Relaxed structures from a DFT study of these cases:
- tricarbonyl(trimethylenemethane)ruthenium adsorbed on a full inhibitor layer of butanal (bound by butanal + H* → C4H9O*; 3.0 per nm²) on hydroxylated monoclinic ZrO2(-111), with 4.5 bridging OH per nm²
- the reaction O-H* + Ru(tmm)(CO)3 → O-Ru(CO)3(tmm·H)* (Ru(tmm)(CO)3 = tricarbonyl(trimethylenemethane)ruthenium) at a full inhibitor layer of butanal (bound by butanal + H* → C4H9O*; 3.0 per nm²) on hydroxylated monoclinic ZrO2(-111), with 4.5 bridging OH per nm²
- the reaction [C4H9O]* + Ru(tmm)(CO)3 → [C4H9O]Ru(tmm)(CO)2* + CO (Ru(tmm)(CO)3 = tricarbonyl(trimethylenemethane)ruthenium) at a full inhibitor layer of butanal (bound by butanal + H* → C4H9O*; 3.0 per nm²) on hydroxylated monoclinic ZrO2(-111), with 4.5 bridging OH per nm²
- tricarbonyl(trimethylenemethane)ruthenium adsorbed on a full inhibitor layer of butanal (bound by butanal + H* → C4H9O*; 3.0 per nm²), less one molecule per cell, on hydroxylated monoclinic ZrO2(-111), with 4.5 bridging OH per nm²
- the reaction O-H* + Ru(tmm)(CO)3 → O-Ru(CO)3(tmm·H)* (Ru(tmm)(CO)3 = tricarbonyl(trimethylenemethane)ruthenium) at a full inhibitor layer of butanal (bound by butanal + H* → C4H9O*; 3.0 per nm²), less one molecule per cell, on hydroxylated monoclinic ZrO2(-111), with 4.5 bridging OH per nm²
- the reaction Ru(tmm)(CO)3 → Ru(tmm)(CO)2* + CO (Ru(tmm)(CO)3 = tricarbonyl(trimethylenemethane)ruthenium) at a full inhibitor layer of butanal (bound by butanal + H* → C4H9O*; 3.0 per nm²), less one molecule per cell, on hydroxylated monoclinic ZrO2(-111), with 4.5 bridging OH per nm²
- the reaction [C4H9O]* + Ru(tmm)(CO)3 → [C4H9O]Ru(tmm)(CO)2* + CO (Ru(tmm)(CO)3 = tricarbonyl(trimethylenemethane)ruthenium) at a full inhibitor layer of butanal (bound by butanal + H* → C4H9O*; 3.0 per nm²), less one molecule per cell, on hydroxylated monoclinic ZrO2(-111), with 4.5 bridging OH per nm²

They can include metastable forms and reference structures, such as a clean host or a free molecule. Learned potentials proposed many of the starting structures, and made any amorphous part.

A slab (C16H44O82Zr36), relaxed in r2SCAN+rVV10 with the first 45 atoms held:
178
Lattice="11.9703 0 0 -4.9808 11.1149 0 0 0 27.5" pbc="T T F"
H 0.136 2.003 6.001
H 6.455 5.707 6.001
H 0.808 9.414 6
H 7.439 2.711 6.131
H 1.79 6.416 6.131
H -3.862 10.115 6.135
O -0.314 2.757 6.399
O 6.005 6.461 6.4
O 0.357 10.167 6.4
O 7.946 3.331 6.665
O 2.297 7.037 6.664
O -3.355 10.739 6.665
O 10.665 0.424 7.316
O 5.014 4.129 7.315
O -0.636 7.834 7.316
O 4.149 0.677 7.63
O 8.146 0.699 7.563
Zr 9.684 2.355 7.648
O -1.501 4.382 7.631
O 2.496 4.404 7.561
Zr 4.033 6.059 7.648
O -3.155 8.109 7.562
O 4.819 8.087 7.63
Zr -1.617 9.764 7.647
Zr 3.741 2.632 8.046
Zr -1.91 6.337 8.046
Zr 4.411 10.042 8.046
Zr 6.226 0.108 8.101
Zr 0.575 3.813 8.1
Zr 6.894 7.518 8.101
O 1.751 2.014 8.175
O 8.07 5.719 8.178
O 2.42 9.424 8.178
Zr 0.501 0.4 8.405
Zr 6.821 4.106 8.405
Zr 1.17 7.811 8.405
O 5.89 2.14 8.743
O 0.24 5.845 8.743
O 6.559 9.55 8.743
O -0.659 2.231 9.026
O 5.661 5.936 9.027
O 0.01 9.641 9.027
O 8.57 3.07 9.241
O 2.919 6.775 9.241
O -2.731 10.48 9.241
O 3.791 3.017 9.988
O -1.851 6.715 9.983
O 4.468 10.429 9.986
O 6.675 0.182 10.312
O 1.033 3.884 10.314
O 7.346 7.594 10.308
O 0.249 0.32 10.538
O 6.563 4.022 10.54
O 0.918 7.723 10.542
Zr -0.083 5.728 10.847
Zr 5.543 2.039 10.871
Zr 6.22 9.444 10.853
O 4.245 0.46 11.057
O -1.396 4.167 11.063
O 4.917 7.877 11.053
Zr 0.406 9.737 11.146
Zr -0.261 2.328 11.152
Zr 6.053 6.032 11.153
Zr 8.617 3.537 11.261
Zr 2.97 7.244 11.268
Zr -2.682 10.953 11.264
O 9.753 1.732 11.42
O 4.098 5.441 11.423
O -1.558 9.142 11.416
Zr 8.423 0.171 11.578
Zr 2.792 3.863 11.603
Zr -2.877 7.576 11.566
O 1.803 1.855 11.903
O 8.13 5.56 11.875
O 2.485 9.27 11.88
O 7.305 1.994 12.069
O 1.654 5.694 12.088
O -4.004 9.406 12.072
O -1.102 6.631 12.426
O 5.221 10.353 12.447
O 4.531 2.924 12.453
O -0.2 2.779 13.181
O 6.125 6.51 13.162
O 0.478 10.171 13.155
O 8.955 3.616 13.475
O 3.301 7.36 13.496
O -2.354 11.043 13.495
O 8.12 0.07 13.687
O 2.456 3.757 13.72
O -3.206 7.463 13.669
Zr 7.842 5.47 14.009
Zr 2.202 9.183 14.021
Zr 1.541 1.764 14.05
O 6.551 3.9 14.231
O 0.246 0.19 14.334
O 0.923 7.596 14.349
Zr 7.689 2.062 14.382
Zr 2.085 5.766 14.392
Zr -1.082 6.99 14.363
Zr -3.579 9.453 14.354
Zr 5.23 10.739 14.396
O 5.74 1.417 14.528
Zr 4.56 3.316 14.457
Zr -1.28 3.608 14.676
O 0.099 5.18 14.659
Zr 5.071 7.313 14.721
O 6.411 8.908 14.659
Zr -0.586 10.981 14.702
O -1.493 8.972 14.832
O 4.156 5.316 14.851
O 9.76 1.612 15.009
O -2.361 5.464 15.117
O 3.971 9.205 15.146
O 3.296 1.736 15.18
O 0.507 2.632 15.713
O 6.793 6.348 15.707
O 1.104 10.034 15.729
H 7.288 6.91 16.312
H 0.84 9.332 16.333
O 7.589 2.576 16.382
O 2.182 6.181 16.432
O -3.489 9.728 16.414
O 5.286 3.061 16.683
H 2.928 0.54 16.87
H 5.111 2.129 16.876
H 6.78 4.39 16.864
O 4.206 7.25 16.868
H 3.74 8.103 16.872
O -1.511 10.848 16.901
H 10.302 2.564 17.041
C 0.257 3.122 16.968
O -1.188 3.412 16.992
C 6.692 3.322 17.086
H 0.704 4.117 17.106
H -1.767 8.856 17.096
H 3.862 5.294 17.215
C -2.423 9.725 17.246
C 3.243 6.198 17.279
H 0.143 1.22 17.921
H 8.719 5.049 17.904
H 1.715 2.013 18.003
C 0.635 2.187 18.09
H 7.411 8.563 18.45
C 6.771 3.045 18.578
H 6.548 1.982 18.734
C 2.83 6.475 18.713
H 2.297 7.434 18.743
C -2.836 9.81 18.702
H 8.883 2.722 18.752
H -3.09 7.683 18.829
H -3.417 10.722 18.861
C 8.532 4.841 18.96
H 2.096 5.708 18.984
H 5.987 3.628 19.072
C -3.663 8.584 19.078
C 8.129 3.388 19.181
H 7.745 5.517 19.307
H -1.938 9.871 19.327
H 4.689 7.267 19.444
C 0.314 2.756 19.467
H -0.764 2.925 19.547
H 9.448 5.084 19.504
H 0.781 3.743 19.557
H 4.547 5.531 19.587
C 3.988 6.468 19.7
H 8.098 3.171 20.253
H 1.861 1.683 20.547
C 7.916 8.548 20.548
H 0.29 0.887 20.568
C 0.784 1.86 20.603
H 7.35 7.645 20.785
H 7.297 9.409 20.812
C 3.527 6.623 21.143
H -3.172 8.566 21.193
H 2.977 7.557 21.278
H 2.864 5.804 21.434
H 0.568 2.307 21.575
H 4.37 6.631 21.835

A slab (C23H50O85RuZr36), relaxed in r2SCAN+rVV10 with the first 45 atoms held:
195
Lattice="11.9703 0 0 -4.9808 11.1149 0 0 0 30" pbc="T T F"
H 0.136 2.003 6.001
H 6.455 5.707 6.001
H 0.808 9.414 6
H 7.439 2.711 6.131
H 1.79 6.416 6.131
H -3.862 10.115 6.135
O -0.314 2.757 6.399
O 6.005 6.461 6.4
O 0.357 10.167 6.4
O 7.946 3.331 6.665
O 2.297 7.037 6.664
O -3.355 10.739 6.665
O 10.665 0.424 7.316
O 5.014 4.129 7.315
O -0.636 7.834 7.316
O 4.149 0.677 7.63
O 8.146 0.699 7.563
Zr 9.684 2.355 7.648
O -1.501 4.382 7.631
O 2.496 4.404 7.561
Zr 4.033 6.059 7.648
O -3.155 8.109 7.562
O 4.819 8.087 7.63
Zr -1.617 9.764 7.648
Zr 3.741 2.632 8.046
Zr -1.91 6.337 8.046
Zr 4.411 10.042 8.046
Zr 6.226 0.108 8.101
Zr 0.575 3.813 8.1
Zr 6.894 7.518 8.101
O 1.751 2.014 8.175
O 8.07 5.719 8.178
O 2.42 9.424 8.178
Zr 0.501 0.4 8.405
Zr 6.821 4.106 8.405
Zr 1.17 7.811 8.405
O 5.89 2.14 8.743
O 0.24 5.845 8.743
O 6.559 9.55 8.743
O -0.659 2.231 9.026
O 5.661 5.936 9.027
O 0.01 9.641 9.027
O 8.57 3.07 9.241
O 2.919 6.775 9.241
O -2.731 10.48 9.241
O 3.79 3.007 9.987
O -1.842 6.716 9.979
O 4.452 10.418 9.99
O 6.675 0.176 10.317
O 1.038 3.882 10.317
O 7.336 7.602 10.301
O 0.247 0.32 10.535
O 6.558 4.012 10.538
O 0.923 7.73 10.547
Zr -0.079 5.729 10.848
Zr 5.55 2.032 10.861
Zr 6.212 9.447 10.853
O 4.254 0.452 11.071
Zr -0.264 2.321 11.149
O -1.387 4.166 11.063
Zr 6.046 6.027 11.14
O 4.905 7.889 11.068
Zr 0.406 9.738 11.172
Zr 8.622 3.537 11.252
Zr 2.96 7.261 11.289
Zr -2.679 10.955 11.27
O 9.744 1.734 11.406
O 4.086 5.445 11.419
O -1.552 9.141 11.425
Zr -2.878 7.577 11.548
Zr 8.417 0.159 11.595
Zr 2.79 3.858 11.596
O 8.138 5.564 11.834
O 1.804 1.846 11.904
O 2.446 9.281 11.945
O 7.304 1.982 12.081
O 1.656 5.694 12.099
O -4.007 9.412 12.066
O 4.533 2.902 12.439
O -1.089 6.633 12.422
O 5.228 10.41 12.438
O 6.124 6.488 13.12
O -0.191 2.737 13.183
O 0.444 10.175 13.226
O 8.972 3.635 13.438
O 3.277 7.393 13.525
O -2.39 11.031 13.491
O -3.209 7.453 13.622
O 8.108 0.063 13.719
O 2.447 3.734 13.711
Zr 7.845 5.483 13.97
Zr 1.545 1.744 14.064
O 6.565 3.901 14.168
Zr 2.137 9.207 14.15
Zr 7.71 2.085 14.345
Zr -3.603 9.435 14.328
Zr 4.574 3.306 14.418
Zr 2.101 5.738 14.377
Zr -1.094 6.985 14.362
O 0.933 7.565 14.399
O 6.34 8.897 14.428
Zr 5.211 10.726 14.398
O 0.256 0.166 14.507
O 5.774 1.425 14.64
Zr -1.276 3.613 14.65
O 0.114 5.172 14.666
O 4.199 5.305 14.712
Zr 5.072 7.316 14.675
O -1.548 8.95 14.839
Zr -0.607 10.944 14.785
O 9.756 1.633 14.957
O -2.354 5.468 15.088
O 3.317 1.734 15.168
O 3.947 9.221 15.234
O 6.861 6.446 15.634
O 0.499 2.635 15.737
O 0.904 9.989 15.884
H 7.378 7.137 16.085
O 7.715 2.737 16.357
H -0.119 8.043 16.448
O -3.879 8.993 16.379
H 5.524 2.172 16.489
O 2.354 5.871 16.474
O -2.332 10.723 16.548
O 5.426 3.132 16.636
H 6.856 4.58 16.64
H 2.164 0.417 16.765
O 4.379 7 16.84
O -1.253 3.459 16.929
H 4.162 5.017 16.905
H 10.18 2.647 16.994
C 0.173 3.096 16.985
C 6.806 3.545 16.986
H 3.983 7.827 17.141
H 0.665 4.055 17.197
C 3.509 5.838 17.196
H 0.492 6.566 17.201
C -2.959 9.53 17.208
H 2.374 8.118 17.339
H -2.088 8.883 17.336
C -0.11 7.46 17.378
C 7.856 0.109 17.453
O 8.973 0.353 17.455
H 8.917 5.282 17.596
H -1.119 7.19 17.685
H -0.191 1.193 17.806
Ru 1.176 10.517 17.935
C 4.745 0.768 18.143
H 1.438 1.819 18.096
C 0.376 2.088 18.087
H 6.584 7.829 18.087
C 1.987 8.568 18.242
H -4.382 10.614 18.349
C 0.578 8.306 18.394
C 6.897 3.49 18.507
C -3.529 9.963 18.545
O 3.918 1.371 18.652
H 8.971 3.033 18.693
H 2.382 3.845 18.659
C 8.784 5.182 18.675
C 3.301 5.778 18.708
H 6.58 2.498 18.842
H 4.108 3.803 18.854
H 6.173 4.21 18.902
H 8.069 5.941 19.002
H 2.392 6.31 18.991
C 8.281 3.796 19.056
H -2.222 5.392 19.146
C 6.605 8.261 19.086
H 2.643 8.553 19.104
H 5.857 9.061 19.115
H -2.777 10.562 19.066
C 3.212 4.334 19.175
H 4.148 6.268 19.202
H -1.236 8.926 19.32
C -0.157 9.002 19.339
H -3.252 7.999 19.407
C 7.982 8.81 19.44
C -0.037 2.584 19.468
H -1.1 2.837 19.461
H 0.493 3.515 19.687
C 1.703 10.99 19.655
H 6.297 7.489 19.796
H 8.255 3.696 20.146
H 0.268 9.326 20.278
H 11.627 0.648 20.404
H -4.001 9.166 20.475
H 1.294 1.285 20.586
C 0.237 1.562 20.563
O 7.089 0.189 20.682
C 3.046 4.21 20.681
H 2.978 3.166 20.992
H 2.144 4.721 21.03
H 3.897 4.657 21.203
H -0.028 1.955 21.546

A slab (C16H44O82Zr36), relaxed in r2SCAN+rVV10 with the first 45 atoms held:
178
Lattice="11.9703 0 0 -4.9808 11.1149 0 0 0 27.5" pbc="T T F"
H 0.136 2.003 6.001
H 6.455 5.707 6.001
H 0.808 9.414 6
H 7.439 2.711 6.131
H 1.79 6.416 6.131
H -3.862 10.115 6.135
O -0.314 2.757 6.399
O 6.005 6.461 6.4
O 0.357 10.167 6.4
O 7.946 3.331 6.665
O 2.297 7.037 6.664
O -3.355 10.739 6.665
O 10.665 0.424 7.316
O 5.014 4.129 7.315
O -0.636 7.834 7.316
O 4.149 0.677 7.63
O 8.146 0.699 7.563
Zr 9.684 2.355 7.648
O -1.501 4.382 7.631
O 2.496 4.404 7.561
Zr 4.033 6.059 7.648
O -3.155 8.109 7.562
O 4.819 8.087 7.63
Zr -1.617 9.764 7.647
Zr 3.741 2.632 8.046
Zr -1.91 6.337 8.046
Zr 4.411 10.042 8.046
Zr 6.226 0.108 8.101
Zr 0.575 3.813 8.1
Zr 6.894 7.518 8.101
O 1.751 2.014 8.175
O 8.07 5.719 8.178
O 2.42 9.424 8.178
Zr 0.501 0.4 8.405
Zr 6.821 4.106 8.405
Zr 1.17 7.811 8.405
O 5.89 2.14 8.743
O 0.24 5.845 8.743
O 6.559 9.55 8.743
O -0.659 2.231 9.026
O 5.661 5.936 9.027
O 0.01 9.641 9.027
O 8.57 3.07 9.241
O 2.919 6.775 9.241
O -2.731 10.48 9.241
O 3.793 3.029 9.986
O -1.848 6.728 9.98
O 4.474 10.433 9.985
O 6.674 0.183 10.307
O 1.037 3.886 10.316
O 7.346 7.598 10.305
O 0.248 0.32 10.54
O 6.561 4.024 10.539
O 0.917 7.724 10.541
Zr -0.083 5.73 10.844
Zr 5.538 2.041 10.867
Zr 6.225 9.443 10.853
O 4.24 0.459 11.034
O -1.396 4.168 11.039
O 4.915 7.877 11.04
Zr 0.404 9.742 11.146
Zr -0.263 2.332 11.157
Zr 6.052 6.032 11.159
Zr 8.619 3.548 11.254
Zr 2.971 7.249 11.264
Zr -2.681 10.953 11.267
O 9.757 1.735 11.431
O 4.103 5.441 11.443
O -1.552 9.144 11.431
Zr 8.425 0.168 11.567
Zr 2.79 3.861 11.605
Zr -2.881 7.579 11.565
O 1.799 1.855 11.902
O 8.134 5.573 11.859
O 2.48 9.275 11.87
O 7.309 1.989 12.049
O 1.656 5.699 12.089
O -4 9.404 12.076
O -1.116 6.616 12.418
O 4.5 2.883 12.456
O 5.219 10.337 12.452
O -0.183 2.812 13.188
O 6.148 6.557 13.162
O 0.496 10.238 13.152
O 8.984 3.65 13.452
O 3.313 7.382 13.487
O -2.337 11.054 13.502
O 8.116 0.08 13.675
O 2.459 3.77 13.727
O -3.202 7.46 13.679
Zr 1.553 1.769 14.046
O 6.534 3.917 14.006
Zr 7.857 5.461 13.996
Zr 2.206 9.205 14.012
O 0.257 0.182 14.316
Zr 7.702 2.09 14.311
Zr -1.079 6.997 14.348
O 0.916 7.616 14.274
Zr 2.078 5.787 14.373
Zr -3.566 9.453 14.373
Zr 5.242 10.747 14.395
Zr 4.574 3.328 14.456
O 5.755 1.477 14.62
Zr -1.28 3.576 14.709
O 0.115 5.201 14.682
Zr 5.061 7.325 14.705
O 6.429 8.895 14.707
Zr -0.574 11.013 14.713
O -1.48 8.98 14.827
O 9.772 1.627 14.93
O 4.14 5.34 14.858
O -2.349 5.467 15.134
O 3.975 9.225 15.138
O 3.298 1.764 15.18
O 0.458 2.56 15.727
O 6.713 6.196 15.736
O 1.114 10.03 15.722
O 7.7 2.777 16.227
H 0.849 9.324 16.321
H 5.851 4.664 16.385
O 2.144 6.305 16.412
H 7.202 6.709 16.389
O -3.468 9.719 16.433
O 5.573 3.741 16.581
H 3.033 0.563 16.923
O 4.213 7.292 16.871
H 3.8 8.174 16.863
O -1.467 10.835 16.863
C 0.425 3.144 16.967
O -0.854 3.886 16.983
H -0.654 4.832 16.972
H 1.223 3.887 17.09
H -1.746 8.86 17.122
H 11.704 0.305 17.247
H 5.713 1.236 17.223
C 6.761 3.09 17.161
H 3.748 5.37 17.282
C 3.183 6.31 17.288
C -2.39 9.738 17.252
H 10.416 1.488 17.447
H 8.081 0.752 17.682
C 11.3 1.061 17.93
C 6.274 1.868 17.917
H 7.175 3.836 17.859
C 0.378 2.16 18.114
H 1.381 1.734 18.235
C 7.433 1.072 18.503
H 5.586 2.192 18.705
H 0.87 5.651 18.743
C 2.759 6.668 18.701
H 2.278 7.656 18.688
C -2.783 9.925 18.705
H 1.39 10.313 18.653
H -0.309 8.491 18.823
H -3.394 10.828 18.762
H 0.176 2.736 19.024
H -3.446 9.092 18.96
H 8.043 1.724 19.139
H 5.229 10.689 19.072
C 10.887 0.413 19.245
H 2.242 4.636 19.157
C 1.813 5.635 19.299
H 3.659 6.749 19.319
C 1.982 10.974 19.291
H -0.975 10.847 19.404
C -1.62 10.009 19.685
H 2.823 10.399 19.686
H 11.745 0.032 19.803
C -0.788 8.735 19.775
H 10.369 1.129 19.887
H 6.334 0.15 20.137
H -1.404 7.879 20.064
H 0.007 8.844 20.514
H -2.018 10.244 20.677
C 1.548 5.87 20.78
H 1.123 6.861 20.948
H 0.851 5.135 21.184
H 2.474 5.805 21.356

A slab (C22H50O84RuZr36), relaxed in r2SCAN+rVV10 with the first 45 atoms held:
193
Lattice="11.9703 0 0 -4.9808 11.1149 0 0 0 30" pbc="T T F"
H 0.136 2.003 6.001
H 6.455 5.707 6.001
H 0.808 9.414 6
H 7.439 2.711 6.131
H 1.79 6.416 6.131
H -3.862 10.115 6.135
O -0.314 2.757 6.399
O 6.005 6.461 6.4
O 0.357 10.167 6.4
O 7.946 3.331 6.665
O 2.297 7.037 6.664
O -3.355 10.739 6.665
O 10.665 0.424 7.316
O 5.014 4.129 7.315
O -0.636 7.834 7.316
O 4.149 0.677 7.63
O 8.146 0.699 7.563
Zr 9.684 2.355 7.648
O -1.501 4.382 7.631
O 2.496 4.404 7.561
Zr 4.033 6.059 7.648
O -3.155 8.109 7.562
O 4.819 8.087 7.63
Zr -1.617 9.764 7.648
Zr 3.741 2.632 8.046
Zr -1.91 6.337 8.046
Zr 4.411 10.042 8.046
Zr 6.226 0.108 8.101
Zr 0.575 3.813 8.1
Zr 6.894 7.518 8.101
O 1.751 2.014 8.175
O 8.07 5.719 8.178
O 2.42 9.424 8.178
Zr 0.501 0.4 8.405
Zr 6.821 4.106 8.405
Zr 1.17 7.811 8.405
O 5.89 2.14 8.743
O 0.24 5.845 8.743
O 6.559 9.55 8.743
O -0.659 2.231 9.026
O 5.661 5.936 9.027
O 0.01 9.641 9.027
O 8.57 3.07 9.241
O 2.919 6.775 9.241
O -2.731 10.48 9.241
O 3.798 3.03 9.986
O -1.85 6.731 9.984
O 4.474 10.43 9.985
O 6.677 0.186 10.305
O 1.032 3.887 10.315
O 7.349 7.599 10.308
O 0.247 0.318 10.541
O 6.564 4.022 10.542
O 0.915 7.726 10.539
Zr 5.54 2.039 10.866
Zr -0.092 5.737 10.851
Zr 6.229 9.441 10.854
O 4.238 0.463 11.026
O -1.399 4.169 11.043
O 4.916 7.875 11.037
Zr 0.404 9.742 11.138
Zr -0.264 2.332 11.154
Zr 6.054 6.035 11.156
Zr 8.62 3.544 11.256
Zr 2.972 7.246 11.261
Zr -2.683 10.953 11.267
O 9.753 1.73 11.421
O 4.105 5.438 11.442
O -1.549 9.149 11.43
Zr 8.426 0.164 11.568
Zr 2.786 3.864 11.596
Zr -2.874 7.584 11.58
O 1.8 1.858 11.891
O 8.136 5.575 11.861
O 2.483 9.271 11.863
O 7.305 1.984 12.066
O 1.655 5.7 12.077
O -3.997 9.403 12.081
O -1.113 6.631 12.436
O 4.505 2.88 12.464
O 5.216 10.33 12.453
O 0.512 10.263 13.132
O -0.192 2.798 13.184
O 6.143 6.565 13.158
O 8.981 3.626 13.438
O 3.307 7.368 13.485
O -2.335 11.062 13.498
O 8.116 0.083 13.677
O 2.456 3.775 13.709
O -3.201 7.464 13.7
Zr 1.551 1.774 14.035
O 6.542 3.909 14.016
Zr 7.86 5.461 13.985
Zr 2.204 9.197 14.002
O 0.255 0.183 14.295
Zr 7.712 2.09 14.309
O 0.913 7.608 14.278
Zr 4.584 3.34 14.447
Zr 2.067 5.775 14.364
Zr -1.088 6.993 14.385
Zr -3.561 9.465 14.399
Zr 5.244 10.745 14.396
O 0.104 5.188 14.646
O 5.783 1.491 14.681
Zr -1.279 3.568 14.715
Zr 5.06 7.329 14.704
O 6.433 8.902 14.738
Zr -0.566 11.024 14.688
O -1.473 8.997 14.823
O 9.762 1.616 14.945
O 4.144 5.33 14.868
O -2.363 5.425 15.095
O 3.973 9.22 15.116
O 3.308 1.795 15.153
O 0.465 2.539 15.718
O 6.706 6.207 15.716
O 1.08 9.974 15.69
H 0.749 9.237 16.216
O 7.811 2.885 16.254
H 5.901 4.758 16.332
O 2.079 6.186 16.414
O -3.416 9.829 16.436
H 7.176 6.616 16.457
O 5.717 3.844 16.662
H 3.081 0.698 16.831
O 4.097 7.283 16.822
H 3.688 8.166 16.841
O -1.418 10.967 16.821
C 0.483 3.16 16.945
O -0.782 3.915 16.974
H 1.292 3.899 17.014
H -0.563 4.858 16.969
H 5.948 0.93 17.115
H -1.674 9.011 17.119
H 8.437 0.548 17.16
C 6.998 3.381 17.18
C -2.318 9.881 17.242
H 11.739 0.358 17.328
H 3.716 5.367 17.334
C 3.108 6.282 17.291
O -1.4 6.795 17.368
H 10.473 1.542 17.627
H 7.478 4.376 17.605
H 2.582 10.252 17.76
C -2.337 6.356 17.904
C 7.785 0.187 17.959
C 6.507 1.008 18.046
C 11.394 1.118 18.039
C 0.481 2.217 18.126
H 1.487 1.79 18.214
H 5.771 6.935 18.294
C 6.758 2.474 18.387
H 7.041 8.229 18.546
H 2.13 7.657 18.607
H 0.07 9.302 18.602
H 0.817 5.586 18.708
C 2.651 6.693 18.68
C -2.69 10.092 18.692
H -3.4 10.917 18.736
H 5.869 0.58 18.823
C 6.672 7.244 18.807
H 8.343 0.252 18.896
H 5.92 2.901 18.94
Ru 8.252 5.631 18.924
H 7.637 2.548 19.032
H 0.326 2.827 19.023
H -3.244 9.2 18.988
H 2.214 4.668 19.246
C 1.731 5.652 19.305
H 3.534 6.842 19.312
H 5.531 10.681 19.282
H 3.876 0.212 19.448
C 11.095 0.482 19.395
C -0.427 9.288 19.575
C -1.529 10.338 19.648
C 9.394 4.345 19.693
H -0.825 8.281 19.726
H 5.612 5.017 19.819
H 0.038 0.222 19.936
H 10.532 1.168 20.029
C 6.931 6.708 20.103
O 10.118 3.659 20.265
C 6.494 5.378 20.338
H 0.338 9.466 20.333
H -3.259 7.935 20.435
C 8.256 6.971 20.614
H -1.926 10.38 20.668
C 1.379 5.961 20.753
H 0.892 6.934 20.837
H 0.701 5.21 21.164
H 6.743 4.89 21.272
H 2.275 5.985 21.378
H 8.554 6.486 21.537

A slab (C16H44O82Zr36), relaxed in r2SCAN+rVV10 with the first 45 atoms held:
178
Lattice="11.9703 0 0 -4.9808 11.1149 0 0 0 27.5" pbc="T T F"
H 0.136 2.003 6.001
H 6.455 5.707 6.001
H 0.808 9.414 6
H 7.439 2.711 6.131
H 1.79 6.416 6.131
H -3.862 10.115 6.135
O -0.314 2.757 6.399
O 6.005 6.461 6.4
O 0.357 10.167 6.4
O 7.946 3.331 6.665
O 2.297 7.037 6.664
O -3.355 10.739 6.665
O 10.665 0.424 7.316
O 5.014 4.129 7.315
O -0.636 7.834 7.316
O 4.149 0.677 7.63
O 8.146 0.699 7.563
Zr 9.684 2.355 7.648
O -1.501 4.382 7.631
O 2.496 4.404 7.561
Zr 4.033 6.059 7.648
O -3.155 8.109 7.562
O 4.819 8.087 7.63
Zr -1.617 9.764 7.647
Zr 3.741 2.632 8.046
Zr -1.91 6.337 8.046
Zr 4.411 10.042 8.046
Zr 6.226 0.108 8.101
Zr 0.575 3.813 8.1
Zr 6.894 7.518 8.101
O 1.751 2.014 8.175
O 8.07 5.719 8.178
O 2.42 9.424 8.178
Zr 0.501 0.4 8.405
Zr 6.821 4.106 8.405
Zr 1.17 7.811 8.405
O 5.89 2.14 8.743
O 0.24 5.845 8.743
O 6.559 9.55 8.743
O -0.659 2.231 9.026
O 5.661 5.936 9.027
O 0.01 9.641 9.027
O 8.57 3.07 9.241
O 2.919 6.775 9.241
O -2.731 10.48 9.241
O 3.792 3.026 9.989
O -1.846 6.73 9.978
O 4.474 10.433 9.985
O 6.674 0.184 10.307
O 1.038 3.884 10.316
O 7.345 7.601 10.304
O 0.249 0.322 10.541
O 6.56 4.022 10.539
O 0.915 7.723 10.543
Zr -0.081 5.729 10.843
Zr 5.539 2.041 10.868
Zr 6.223 9.444 10.852
O 4.239 0.462 11.033
O -1.395 4.167 11.04
O 4.914 7.876 11.038
Zr 0.403 9.744 11.148
Zr -0.26 2.332 11.158
Zr 6.049 6.033 11.154
Zr 8.62 3.546 11.252
Zr 2.97 7.247 11.265
Zr -2.682 10.96 11.271
O 9.758 1.734 11.431
O 4.102 5.438 11.444
O -1.551 9.147 11.436
Zr 8.424 0.168 11.568
Zr 2.79 3.855 11.611
Zr -2.88 7.582 11.558
O 8.13 5.576 11.848
O 1.798 1.855 11.914
O 2.477 9.273 11.868
O 7.31 1.99 12.054
O 1.658 5.693 12.09
O -4.001 9.409 12.076
O -1.123 6.606 12.416
O 4.508 2.887 12.463
O 5.217 10.33 12.454
O -0.17 2.815 13.187
O 6.145 6.556 13.16
O 0.499 10.255 13.15
O 8.982 3.657 13.441
O 3.321 7.381 13.485
O -2.347 11.07 13.505
O 8.105 0.073 13.67
O 2.462 3.765 13.738
O -3.208 7.467 13.669
O 6.548 3.909 14.032
Zr 7.856 5.468 13.98
Zr 2.2 9.202 14.012
Zr 1.536 1.77 14.072
O 0.91 7.613 14.23
O 0.256 0.171 14.321
Zr 7.705 2.087 14.313
Zr -1.078 7.004 14.343
Zr 2.085 5.788 14.369
Zr -3.565 9.452 14.362
Zr 5.23 10.748 14.396
Zr 4.574 3.322 14.465
O 5.756 1.484 14.635
Zr -1.275 3.635 14.677
O 0.113 5.201 14.681
Zr 5.064 7.319 14.707
O 6.43 8.892 14.725
Zr -0.575 11.019 14.713
O -1.474 8.993 14.776
O 9.752 1.628 14.881
O 4.151 5.336 14.864
O -2.36 5.483 15.108
O 3.967 9.226 15.148
O 3.292 1.755 15.195
O 6.724 6.192 15.735
O 1.123 10.048 15.706
O 0.387 2.547 15.758
O 7.74 2.714 16.29
O 2.188 6.403 16.347
H 5.895 4.67 16.356
H 7.218 6.701 16.388
H 0.935 9.418 16.408
O -3.405 9.684 16.438
O 5.614 3.749 16.561
H 6.52 10.935 16.706
H 3.856 8.223 16.793
O 4.252 7.337 16.897
H -1.626 8.808 16.94
O -1.417 10.794 16.913
H 3.041 0.492 17.003
H 9.893 2.727 17.015
O -1.355 3.383 16.96
H 10.029 0.749 17.091
C -0.031 2.742 17.054
C 6.772 3.103 17.182
C -2.291 9.635 17.209
H 5.717 1.264 17.279
C 3.165 6.405 17.287
H 3.701 5.451 17.357
C 10.97 0.362 17.498
H 0.582 3.516 17.536
H -2.512 6.858 17.597
H 7.188 3.874 17.849
C -0.102 1.516 17.948
H 7.974 0.696 18.012
C 6.223 1.933 17.979
H 0.938 7.942 17.962
H 0.923 1.15 18.073
H 2.379 8.937 18.163
H 5.142 9.635 18.274
H 7.649 8.302 18.502
C 2.634 6.837 18.648
C 1.804 8.116 18.612
C 5.681 10.513 18.636
C 7.301 1.165 18.736
H 5.473 2.321 18.677
C -2.612 7.002 18.677
C -2.596 9.565 18.691
H -0.425 1.872 18.934
H 2.012 6.019 19.028
C -3.363 8.285 19.029
H -3.175 10.445 18.99
H 8.835 6.124 19.062
H -1.604 6.999 19.103
H 6.597 10.16 19.111
H 8.72 2.761 19.187
H -1.648 9.59 19.239
H 6.823 0.347 19.283
H 3.479 6.947 19.335
H 5.07 10.994 19.401
C 8.093 2.034 19.709
C 1.337 8.54 19.998
H 0.709 9.431 19.953
H -3.594 8.288 20.099
H 8.746 1.434 20.345
H 7.422 2.595 20.366
H 0.758 7.745 20.475
H 2.188 8.764 20.647
